Relaxed structures from a DFT study of CH2CHCH adsorbed on Pt(111)

They can include metastable forms and reference structures, such as a clean host or a free molecule. Learned potentials proposed many of the starting structures, and made any amorphous part.

A slab (C3H4Pt76), relaxed in rev-vdW-DF2 with the first 38 atoms held:
83
Lattice="12.1874 0 0 -6.0937 10.5546 0 0 0 22.5" pbc="T T F"
Pt 0 0 6
Pt 4.811 0.555 6
Pt 9.622 1.111 6
Pt 2.245 1.667 6
Pt 7.056 2.222 6
Pt -0.321 2.777 6
Pt 4.49 3.333 6
Pt 9.301 3.889 6
Pt 1.924 4.444 6
Pt 6.735 5 6
Pt -0.641 5.555 6
Pt 4.169 6.111 6
Pt -3.207 6.666 6
Pt 1.604 7.222 6
Pt 6.414 7.777 6
Pt -0.962 8.333 6
Pt 3.849 8.888 6
Pt -3.528 9.444 6
Pt 1.283 9.999 6
Pt 3.207 0.37 8.283
Pt 8.018 0.926 8.283
Pt 0.641 1.481 8.283
Pt 5.452 2.037 8.283
Pt 10.263 2.592 8.283
Pt 2.886 3.148 8.283
Pt 7.697 3.703 8.283
Pt 0.321 4.259 8.283
Pt 5.132 4.814 8.283
Pt -2.245 5.37 8.283
Pt 2.566 5.925 8.283
Pt 7.377 6.481 8.283
Pt 0 7.036 8.283
Pt 4.811 7.592 8.283
Pt -2.566 8.147 8.283
Pt 2.245 8.703 8.283
Pt -5.132 9.258 8.283
Pt -0.321 9.814 8.283
Pt 4.49 10.369 8.283
Pt 8.649 2.387 10.54
Pt 1.3 2.952 10.547
Pt 6.096 3.514 10.538
Pt -1.28 4.06 10.524
Pt 3.541 4.637 10.537
Pt 8.343 5.179 10.529
Pt 0.972 5.74 10.531
Pt 5.792 6.315 10.534
Pt -1.598 6.846 10.536
Pt 3.23 7.422 10.538
Pt 0.652 8.519 10.534
Pt 2.884 10.186 10.54
Pt 1.62 0.178 10.575
Pt 6.372 0.732 10.595
Pt 11.242 1.276 10.572
Pt 3.85 1.847 10.567
Pt -4.144 7.981 10.565
Pt 5.482 9.109 10.587
Pt -1.914 9.637 10.563
Pt 9.625 1.116 12.835
Pt 7.034 2.204 12.846
Pt -0.336 2.813 12.813
Pt 4.514 3.37 12.83
Pt 9.304 3.871 12.824
Pt 1.943 4.498 12.831
Pt 6.752 4.988 12.828
Pt -0.619 5.547 12.831
Pt 4.199 6.138 12.83
Pt -3.185 6.603 12.836
Pt 1.642 7.233 12.83
Pt 6.447 7.77 12.832
Pt -0.89 8.28 12.815
Pt 3.887 8.907 12.837
Pt 1.3 9.999 12.84
Pt 2.224 1.78 12.869
Pt -3.446 9.316 12.909
Pt 0.074 0.03 13.012
Pt 4.754 0.555 13.037
C -2.765 10.473 14.435
C 2.266 0.892 14.782
C 0.876 0.359 14.945
H -2.206 9.975 15.246
H -5.262 9.904 15.381
H 0.207 1.062 15.457
H 2.55 1.695 15.482

A slab (C3H4Pt76), relaxed in rev-vdW-DF2 with the first 38 atoms held:
83
Lattice="12.1874 0 0 -6.0937 10.5546 0 0 0 22.5" pbc="T T F"
Pt 0 0 6
Pt 4.811 0.555 6
Pt 9.622 1.111 6
Pt 2.245 1.667 6
Pt 7.056 2.222 6
Pt -0.321 2.777 6
Pt 4.49 3.333 6
Pt 9.301 3.889 6
Pt 1.924 4.444 6
Pt 6.735 5 6
Pt -0.641 5.555 6
Pt 4.169 6.111 6
Pt -3.207 6.666 6
Pt 1.604 7.222 6
Pt 6.414 7.777 6
Pt -0.962 8.333 6
Pt 3.849 8.888 6
Pt -3.528 9.444 6
Pt 1.283 9.999 6
Pt 3.207 0.37 8.283
Pt 8.018 0.926 8.283
Pt 0.641 1.481 8.283
Pt 5.452 2.037 8.283
Pt 10.263 2.592 8.283
Pt 2.886 3.148 8.283
Pt 7.697 3.703 8.283
Pt 0.321 4.259 8.283
Pt 5.132 4.814 8.283
Pt -2.245 5.37 8.283
Pt 2.566 5.925 8.283
Pt 7.377 6.481 8.283
Pt 0 7.036 8.283
Pt 4.811 7.592 8.283
Pt -2.566 8.147 8.283
Pt 2.245 8.703 8.283
Pt -5.132 9.258 8.283
Pt -0.321 9.814 8.283
Pt 4.49 10.369 8.283
Pt 1.59 0.198 10.533
Pt 11.212 1.308 10.537
Pt 3.843 1.862 10.532
Pt 1.26 2.976 10.539
Pt 3.524 4.638 10.533
Pt 0.956 5.746 10.529
Pt -1.602 6.858 10.528
Pt 3.223 7.403 10.538
Pt -4.182 7.974 10.521
Pt 0.649 8.53 10.529
Pt 5.449 9.068 10.536
Pt -1.926 9.64 10.53
Pt 2.892 10.193 10.54
Pt 6.425 0.768 10.552
Pt 8.65 2.428 10.593
Pt 6.1 3.529 10.576
Pt -1.325 4.077 10.587
Pt 8.333 5.179 10.576
Pt 5.805 6.255 10.619
Pt -0.012 0.035 12.833
Pt 4.78 0.567 12.818
Pt 9.622 1.123 12.83
Pt 2.221 1.691 12.825
Pt -0.323 2.805 12.847
Pt 4.433 3.355 12.809
Pt 1.916 4.477 12.833
Pt -0.609 5.598 12.833
Pt 4.156 6.139 12.85
Pt -3.18 6.777 12.773
Pt 1.606 7.249 12.827
Pt 6.404 7.833 12.839
Pt -0.948 8.371 12.823
Pt 3.847 8.905 12.838
Pt -3.544 9.493 12.825
Pt 1.284 10.005 12.825
Pt 6.999 2.181 12.914
Pt 9.364 3.947 12.998
Pt 6.718 5.032 13.043
C 8.289 4.692 14.515
C 6.97 2.579 14.954
C 7.127 4.044 15.024
H 8.675 5.571 15.049
H 7.854 2.042 15.329
H 6.046 2.209 15.412
H 6.515 4.588 15.757

A slab (C3H4Pt76), relaxed in rev-vdW-DF2 with the first 38 atoms held:
83
Lattice="12.1874 0 0 -6.0937 10.5546 0 0 0 22.5" pbc="T T F"
Pt 0 0 6
Pt 4.811 0.555 6
Pt 9.622 1.111 6
Pt 2.245 1.667 6
Pt 7.056 2.222 6
Pt -0.321 2.777 6
Pt 4.49 3.333 6
Pt 9.301 3.889 6
Pt 1.924 4.444 6
Pt 6.735 5 6
Pt -0.641 5.555 6
Pt 4.169 6.111 6
Pt -3.207 6.666 6
Pt 1.604 7.222 6
Pt 6.414 7.777 6
Pt -0.962 8.333 6
Pt 3.849 8.888 6
Pt -3.528 9.444 6
Pt 1.283 9.999 6
Pt 3.207 0.37 8.283
Pt 8.018 0.926 8.283
Pt 0.641 1.481 8.283
Pt 5.452 2.037 8.283
Pt 10.263 2.592 8.283
Pt 2.886 3.148 8.283
Pt 7.697 3.703 8.283
Pt 0.321 4.259 8.283
Pt 5.132 4.814 8.283
Pt -2.245 5.37 8.283
Pt 2.566 5.925 8.283
Pt 7.377 6.481 8.283
Pt 0 7.036 8.283
Pt 4.811 7.592 8.283
Pt -2.566 8.147 8.283
Pt 2.245 8.703 8.283
Pt -5.132 9.258 8.283
Pt -0.321 9.814 8.283
Pt 4.49 10.369 8.283
Pt 1.603 0.19 10.531
Pt 6.415 0.736 10.53
Pt 11.225 1.3 10.529
Pt 3.847 1.862 10.528
Pt 8.656 2.402 10.528
Pt 1.293 2.981 10.539
Pt 6.091 3.518 10.532
Pt -1.28 4.08 10.533
Pt 8.342 5.191 10.528
Pt 0.97 5.753 10.534
Pt -1.617 6.859 10.535
Pt 0.636 8.522 10.537
Pt -1.946 9.624 10.537
Pt 3.546 4.67 10.568
Pt 5.776 6.308 10.56
Pt 3.227 7.425 10.611
Pt -4.213 7.963 10.59
Pt 5.447 9.065 10.591
Pt 2.908 10.153 10.599
Pt 0.029 0.059 12.79
Pt 4.788 0.565 12.825
Pt 9.612 1.207 12.821
Pt 2.253 1.687 12.827
Pt 7.05 2.224 12.836
Pt -0.306 2.818 12.828
Pt 4.491 3.312 12.833
Pt 9.32 3.918 12.83
Pt 1.943 4.476 12.834
Pt 6.788 4.947 12.803
Pt -0.638 5.573 12.827
Pt -3.19 6.67 12.845
Pt 1.561 7.233 12.816
Pt -0.989 8.355 12.835
Pt -3.55 9.443 12.847
Pt 1.213 10.037 12.84
Pt 4.224 6.053 12.937
Pt 6.427 7.753 12.998
Pt 3.753 9.029 13.011
C 5.166 7.084 14.462
C 4.132 8.012 14.937
C 4.275 9.415 15.082
H 5.275 9.858 15.121
H 5.623 6.404 15.197
H 3.236 7.549 15.368
H 3.487 9.971 15.593
